Relaxed structures: Im-3m Ta(110) on I-42d CuAlSe2(101)

9 cells of Ta(110) on 2 of CuAlSe2(101), with [1-13] along [010]; the film is strained by +2.9% and −3.1% in the plane and +0.0% along its normal. The learned potential PET-MAD placed the film on the substrate, for up to three pairs of terminations. DFT then relaxed up to 6 Å on each side of the interface, with the rest of the substrate held and the rest of the film rigid, and the same atoms of each slab alone.

The interface (Al20Cu20Se40Ta45), relaxed in r2SCAN+rVV10:
125
Lattice="5.5753 0 0 0 12.3435 0 0 0 48" pbc="T T F"
Se 4.197 5.327 6.563
Se 1.409 11.499 6.563
Se 1.351 2.928 7.524
Se 4.138 9.099 7.524
Al 2.342 0.839 7.81
Al 5.13 7.01 7.81
Al 2.795 4.652 8.311
Al 0.007 10.823 8.311
Se 4.282 0.416 9.066
Se 1.495 6.588 9.066
Cu 0.175 2.303 9.506
Cu 2.963 8.474 9.506
Se 4.17 4.068 10.219
Se 1.383 10.24 10.219
Cu 5.533 5.962 10.795
Cu 2.746 12.133 10.795
Se 1.403 1.677 11.491
Se 4.191 7.849 11.491
Al 2.788 3.53 12.088
Al 0 9.701 12.088
Se 1.405 5.387 12.709
Se 4.193 11.559 12.709
Al 0 1.073 13.331
Al 2.788 7.245 13.331
Se 4.181 2.926 13.943
Se 1.394 9.098 13.943
Cu 0 4.789 14.575
Cu 2.788 10.961 14.575
Se 1.382 0.475 15.196
Se 4.17 6.646 15.196
Cu 2.788 2.333 15.818
Cu 0 8.504 15.818
Se 1.394 4.195 16.45
Se 4.181 10.367 16.45
Al 2.788 6.048 17.062
Al 0 12.22 17.062
Se 4.193 1.734 17.683
Se 1.405 7.906 17.683
Al 0 3.592 18.305
Al 2.788 9.763 18.305
Se 4.181 5.444 18.917
Se 1.394 11.616 18.917
Cu 2.788 1.135 19.549
Cu 0 7.307 19.549
Se 1.382 2.993 20.17
Se 4.17 9.165 20.17
Cu 2.788 4.851 20.792
Cu 0 11.023 20.792
Se 4.181 0.542 21.424
Se 1.394 6.714 21.424
Al 0 2.394 22.036
Al 2.788 8.566 22.036
Se 4.193 4.252 22.658
Se 1.405 10.424 22.658
Al 0 6.11 23.279
Al 2.788 12.282 23.279
Se 1.394 1.791 23.891
Se 4.181 7.962 23.891
Cu 2.788 3.654 24.523
Cu 0 9.825 24.523
Se 1.382 5.511 25.145
Se 4.17 11.683 25.145
Cu 2.841 7.339 25.842
Cu 0.159 1.087 25.865
Se 4.224 2.928 26.322
Se 1.407 9.211 26.393
Al 5.461 4.894 26.897
Al 2.75 11.113 26.982
Se 4.226 6.75 27.803
Se 1.372 0.512 27.889
Al 2.781 2.424 28.17
Al 0.106 8.611 28.318
Se 1.639 4.452 28.363
Se 4.199 10.463 28.781
Se 1.508 7.831 30.216
Se 3.854 2.642 30.341
Cu 4.136 6.124 30.276
Cu 2.365 10.304 30.342
Cu 0.122 11.666 30.304
Cu 0.983 5.076 30.442
Ta 4.695 1.213 32.312
Ta 2.013 2.682 32.276
Ta 5.11 4.071 32.296
Ta 0.149 6.797 32.318
Ta 3.311 8.185 32.271
Ta 0.828 9.583 32.294
Ta 3.999 10.91 32.311
Ta 1.587 12.261 32.332
Ta 2.676 5.43 32.402
Ta 3.062 0.618 34.62
Ta 0.567 1.985 34.617
Ta 3.615 3.35 34.578
Ta 1.124 4.739 34.625
Ta 4.229 6.117 34.636
Ta 1.771 7.505 34.593
Ta 4.86 8.866 34.603
Ta 2.4 10.246 34.606
Ta 5.524 11.602 34.608
Ta 4.566 1.315 36.926
Ta 2.088 2.686 36.926
Ta 5.186 4.058 36.926
Ta 2.708 5.429 36.926
Ta 0.23 6.801 36.926
Ta 3.327 8.172 36.926
Ta 0.849 9.544 36.926
Ta 3.947 10.915 36.926
Ta 1.469 12.287 36.926
Ta 3.017 0.63 39.286
Ta 0.539 2.002 39.286
Ta 3.636 3.373 39.286
Ta 1.158 4.745 39.286
Ta 4.256 6.116 39.286
Ta 1.778 7.488 39.286
Ta 4.875 8.859 39.286
Ta 2.397 10.231 39.286
Ta 5.495 11.602 39.286
Ta 4.564 1.312 41.483
Ta 2.086 2.683 41.483
Ta 5.183 4.055 41.483
Ta 2.705 5.426 41.483
Ta 0.227 6.798 41.483
Ta 3.325 8.169 41.483
Ta 0.847 9.541 41.483
Ta 3.944 10.912 41.483
Ta 1.466 12.284 41.483

The strained slab of Im-3m Ta(110) alone (Ta45), relaxed in r2SCAN+rVV10:
45
Lattice="5.5753 0 0 0 12.3435 0 0 0 22.4" pbc="T T F"
Ta 4.574 1.321 6.631
Ta 2.096 2.693 6.63
Ta 5.194 4.064 6.631
Ta 2.716 5.435 6.63
Ta 0.239 6.807 6.63
Ta 3.335 8.178 6.631
Ta 0.858 9.55 6.63
Ta 3.955 10.922 6.63
Ta 1.477 12.293 6.63
Ta 3.026 0.635 8.867
Ta 0.548 2.007 8.866
Ta 3.645 3.378 8.867
Ta 1.167 4.75 8.867
Ta 4.265 6.121 8.866
Ta 1.787 7.493 8.867
Ta 4.884 8.864 8.866
Ta 2.406 10.236 8.866
Ta 5.504 11.607 8.867
Ta 4.575 1.321 11.2
Ta 2.097 2.692 11.2
Ta 5.194 4.064 11.2
Ta 2.716 5.436 11.2
Ta 0.238 6.807 11.2
Ta 3.336 8.179 11.2
Ta 0.858 9.55 11.2
Ta 3.955 10.921 11.2
Ta 1.477 12.293 11.2
Ta 3.025 0.636 13.56
Ta 0.547 2.008 13.56
Ta 3.645 3.379 13.56
Ta 1.167 4.751 13.56
Ta 4.264 6.122 13.56
Ta 1.786 7.494 13.56
Ta 4.884 8.866 13.56
Ta 2.406 10.237 13.56
Ta 5.503 11.608 13.56
Ta 4.572 1.318 15.757
Ta 2.094 2.69 15.757
Ta 5.192 4.061 15.757
Ta 2.714 5.433 15.757
Ta 0.236 6.804 15.757
Ta 3.333 8.176 15.757
Ta 0.855 9.547 15.757
Ta 3.953 10.919 15.757
Ta 1.475 12.29 15.757

The interface (Al20Cu20Se40Ta45), relaxed in r2SCAN+rVV10:
125
Lattice="5.5753 0 0 0 12.3435 0 0 0 48" pbc="T T F"
Se 3.804 1.655 6.639
Se 1.016 7.827 6.639
Cu 5.459 0.36 7.423
Cu 2.671 6.532 7.423
Cu 5.234 2.908 7.976
Cu 2.446 9.079 7.976
Se 4.31 5.214 8.264
Se 1.522 11.385 8.264
Al 2.887 1.017 8.716
Al 0.099 7.189 8.716
Se 1.459 2.843 9.478
Se 4.247 9.015 9.478
Al 2.794 4.758 10.07
Al 0.006 10.93 10.07
Se 4.179 0.419 10.688
Se 1.391 6.59 10.688
Cu 0 2.277 11.306
Cu 2.787 8.448 11.306
Se 4.17 4.128 11.935
Se 1.382 10.3 11.935
Cu 0 5.986 12.557
Cu 2.788 12.158 12.557
Se 1.394 1.677 13.189
Se 4.181 7.849 13.189
Al 2.788 3.53 13.8
Al 0 9.701 13.8
Se 1.405 5.387 14.422
Se 4.193 11.559 14.422
Al 0 1.073 15.044
Al 2.788 7.245 15.044
Se 4.181 2.926 15.655
Se 1.394 9.098 15.655
Cu 0 4.789 16.287
Cu 2.788 10.961 16.287
Se 1.382 0.475 16.909
Se 4.17 6.646 16.909
Cu 2.788 2.333 17.531
Cu 0 8.504 17.531
Se 1.394 4.195 18.163
Se 4.181 10.367 18.163
Al 2.788 6.048 18.774
Al 0 12.22 18.774
Se 4.193 1.734 19.396
Se 1.405 7.906 19.396
Al 0 3.592 20.018
Al 2.788 9.763 20.018
Se 4.181 5.444 20.63
Se 1.394 11.616 20.63
Cu 2.788 1.135 21.261
Cu 0 7.307 21.261
Se 1.382 2.993 21.883
Se 4.17 9.165 21.883
Cu 2.788 4.851 22.505
Cu 0 11.023 22.505
Se 4.181 0.542 23.137
Se 1.394 6.714 23.137
Al 0 2.394 23.749
Al 2.788 8.566 23.749
Se 4.193 4.252 24.37
Se 1.405 10.424 24.37
Al 0 6.11 24.992
Al 2.788 12.282 24.992
Se 1.393 1.795 25.595
Se 4.142 7.897 25.659
Cu 2.689 3.724 26.194
Cu 5.509 9.787 26.175
Se 4.206 11.701 26.813
Se 1.309 5.571 26.916
Cu 5.554 1.242 27.453
Cu 2.92 7.271 27.726
Se 1.519 9.218 27.936
Se 4.074 3.013 28.027
Al 5.295 4.936 28.647
Al 2.783 11.124 28.665
Se 1.363 0.591 29.313
Se 4.202 6.717 29.92
Al 3.092 2.182 30.108
Se 1.491 4.583 30.193
Al 1.391 8.463 30.189
Se 4.4 10.251 30.21
Ta 5.009 4.797 32.046
Ta 2.487 6.271 32.034
Ta 1.257 0.752 32.055
Ta 5.56 7.551 32.215
Ta 3.1 9.057 32.178
Ta 0.647 10.342 32.197
Ta 3.708 11.826 32.232
Ta 4.463 2.118 32.404
Ta 1.949 3.386 32.359
Ta 0.946 5.564 34.442
Ta 5.294 0.066 34.51
Ta 2.803 1.434 34.547
Ta 3.476 4.217 34.507
Ta 4.037 6.941 34.484
Ta 1.582 8.3 34.491
Ta 4.669 9.665 34.475
Ta 2.176 11.042 34.505
Ta 0.372 2.818 34.614
Ta 1.272 0.762 36.828
Ta 4.369 2.133 36.828
Ta 1.891 3.505 36.828
Ta 4.989 4.876 36.828
Ta 2.511 6.248 36.828
Ta 0.033 7.619 36.828
Ta 3.13 8.991 36.828
Ta 0.652 10.362 36.828
Ta 3.75 11.734 36.828
Ta 5.298 0.077 39.188
Ta 2.82 1.448 39.188
Ta 0.342 2.82 39.188
Ta 3.439 4.191 39.188
Ta 0.962 5.563 39.188
Ta 4.059 6.935 39.188
Ta 1.581 8.306 39.188
Ta 4.678 9.678 39.188
Ta 2.2 11.049 39.188
Ta 1.27 0.759 41.385
Ta 4.367 2.13 41.385
Ta 1.889 3.502 41.385
Ta 4.987 4.873 41.385
Ta 2.509 6.245 41.385
Ta 0.031 7.616 41.385
Ta 3.128 8.988 41.385
Ta 0.65 10.359 41.385
Ta 3.747 11.731 41.385
